Relaxed crystal structures

ZrAl2Si (Pmma), relaxed in r2SCAN:
{"group": "Pmma", "cell": {"a": 3.828, "b": 3.869, "c": 9.246}, "sites": [["Zr", "2e", 0.25, 0, 0.1498], ["Si", "2f", 0.25, 0.5, 0.9101], ["Al", "2f", 0.25, 0.5, 0.3919], ["Al", "2e", 0.25, 0, 0.6174]]}

Zr3Zn2Si3 (Pmma), relaxed in r2SCAN:
{"group": "Pmma", "cell": {"a": 3.751, "b": 3.808, "c": 18.987}, "sites": [["Zr", "2e", 0.25, 0, 0.076], ["Zr", "2f", 0.25, 0.5, 0.3355], ["Zr", "2f", 0.25, 0.5, 0.814], ["Si", "2f", 0.25, 0.5, 0.9593], ["Si", "2e", 0.25, 0, 0.222], ["Si", "2e", 0.25, 0, 0.6917], ["Zn", "2e", 0.25, 0, 0.4487], ["Zn", "2f", 0.25, 0.5, 0.5482]]}

YAlSi2 (P-3m1), relaxed in r2SCAN:
{"group": "P-3m1", "cell": {"a": 4.118, "c": 10.714}, "sites": [["Y", "2c", 0, 0, 0.1773], ["Si", "2d", "1/3", "2/3", 0.9931], ["Si", "2d", "1/3", "2/3", 0.3489], ["Al", "2d", "1/3", "2/3", 0.5864]]}

ThZnSi2 (P-3m1), relaxed in r2SCAN:
{"group": "P-3m1", "cell": {"a": 4.145, "c": 10.976}, "sites": [["Th", "2c", 0, 0, 0.1868], ["Si", "2d", "1/3", "2/3", 0.9937], ["Si", "2d", "1/3", "2/3", 0.3553], ["Zn", "2d", "1/3", "2/3", 0.5886]]}

Th2BeGa2Si3 (P63/mmc), relaxed in r2SCAN:
{"group": "P6_3/mmc", "cell": {"a": 4.126, "c": 21.852}, "sites": [["Th", "4e", 0, 0, 0.1582], ["Be", "2c", "1/3", "2/3", 0.25], ["Si", "2d", "1/3", "2/3", 0.75], ["Si", "4f", "1/3", "2/3", 0.0696], ["Ga", "4f", "1/3", "2/3", 0.9544]]}

Th3Be2GaSi4 (P-3m1), relaxed in r2SCAN:
{"group": "P-3m1", "cell": {"a": 4.024, "c": 28.107}, "sites": [["Th", "2c", 0, 0, 0.0738], ["Th", "2c", 0, 0, 0.2253], ["Th", "2c", 0, 0, 0.3725], ["Si", "2d", "1/3", "2/3", 0.9998], ["Si", "2d", "1/3", "2/3", 0.1502], ["Be", "2d", "1/3", "2/3", 0.8503], ["Be", "2d", "1/3", "2/3", 0.2998], ["Si", "2d", "1/3", "2/3", 0.7003], ["Si", "2d", "1/3", "2/3", 0.4433], ["Ga", "2d", "1/3", "2/3", 0.5347]]}

Th6Zn3Ga2Al2Si7 (P3m1), relaxed in r2SCAN:
{"group": "P3m1", "cell": {"a": 4.203, "c": 27.657}, "sites": [["Th", "1a", 0, 0, 0.0757], ["Th", "1a", 0, 0, 0.225], ["Th", "1a", 0, 0, 0.3769], ["Th", "1a", 0, 0, 0.6201], ["Th", "1a", 0, 0, 0.7717], ["Th", "1a", 0, 0, 0.9212], ["Zn", "1b", "1/3", "2/3", -0.0006], ["Si", "1c", "2/3", "1/3", -0.0025], ["Al", "1c", "2/3", "1/3", 0.1502], ["Si", "1b", "1/3", "2/3", 0.1505], ["Zn", "1b", "1/3", "2/3", 0.3009], ["Si", "1c", "2/3", "1/3", 0.3031], ["Si", "1b", "1/3", "2/3", 0.4451], ["Ga", "1c", "2/3", "1/3", 0.4616], ["Ga", "1b", "1/3", "2/3", 0.5352], ["Si", "1c", "2/3", "1/3", 0.5517], ["Zn", "1c", "2/3", "1/3", 0.6957], ["Si", "1b", "1/3", "2/3", 0.6939], ["Al", "1b", "1/3", "2/3", 0.8471], ["Si", "1c", "2/3", "1/3", 0.8457]]}

Th8Zn5Ga3Si10 (P3m1), relaxed in r2SCAN:
{"group": "P3m1", "cell": {"a": 4.166, "c": 36.212}, "sites": [["Th", "1a", 0, 0, 0.0543], ["Th", "1a", 0, 0, 0.1748], ["Th", "1a", 0, 0, 0.2897], ["Th", "1a", 0, 0, 0.4061], ["Th", "1a", 0, 0, 0.5937], ["Th", "1a", 0, 0, 0.7093], ["Th", "1a", 0, 0, 0.8263], ["Th", "1a", 0, 0, 0.9455], ["Si", "1b", "1/3", "2/3", 0.0001], ["Si", "1c", "2/3", "1/3", -0.0005], ["Zn", "1b", "1/3", "2/3", 0.1153], ["Si", "1c", "2/3", "1/3", 0.1152], ["Ga", "1c", "2/3", "1/3", 0.2318], ["Si", "1b", "1/3", "2/3", 0.2322], ["Zn", "1b", "1/3", "2/3", 0.3479], ["Si", "1c", "2/3", "1/3", 0.3491], ["Si", "1b", "1/3", "2/3", 0.4589], ["Ga", "1c", "2/3", "1/3", 0.4723], ["Ga", "1b", "1/3", "2/3", 0.5281], ["Si", "1c", "2/3", "1/3", 0.5411], ["Zn", "1c", "2/3", "1/3", 0.6519], ["Si", "1b", "1/3", "2/3", 0.651], ["Zn", "1b", "1/3", "2/3", 0.7678], ["Si", "1c", "2/3", "1/3", 0.768], ["Zn", "1c", "2/3", "1/3", 0.8846], ["Si", "1b", "1/3", "2/3", 0.8844]]}

Th8Zn5Ga3Si10 (Amm2), relaxed in r2SCAN:
{"group": "Amm2", "cell": {"a": 4.183, "b": 4.186, "c": 60.866}, "sites": [["Th", "2a", 0, 0, 0.0428], ["Th", "2a", 0, 0, 0.6013], ["Th", "2b", 0.5, 0, 0.6612], ["Th", "2b", 0.5, 0, 0.2197], ["Th", "2a", 0, 0, 0.2792], ["Th", "2a", 0, 0, 0.8376], ["Th", "2b", 0.5, 0, 0.898], ["Th", "2b", 0.5, 0, 0.4543], ["Si", "2b", 0.5, 0, 0.5231], ["Si", "2b", 0.5, 0, 0.5625], ["Ga", "2b", 0.5, 0, 0.0824], ["Si", "2b", 0.5, 0, 0.1222], ["Zn", "2a", 0, 0, 0.1411], ["Si", "2a", 0, 0, 0.1804], ["Ga", "2a", 0, 0, 0.7004], ["Si", "2a", 0, 0, 0.7402], ["Zn", "2b", 0.5, 0, 0.7591], ["Si", "2b", 0.5, 0, 0.7983], ["Ga", "2b", 0.5, 0, 0.3184], ["Si", "2b", 0.5, 0, 0.3581], ["Zn", "2a", 0, 0, 0.3771], ["Si", "2a", 0, 0, 0.4162], ["Si", "2a", 0, 0, 0.9352], ["Si", "2a", 0, 0, 0.9749], ["Zn", "2b", 0.5, 0, -0.0013], ["Zn", "2a", 0, 0, 0.4991]]}
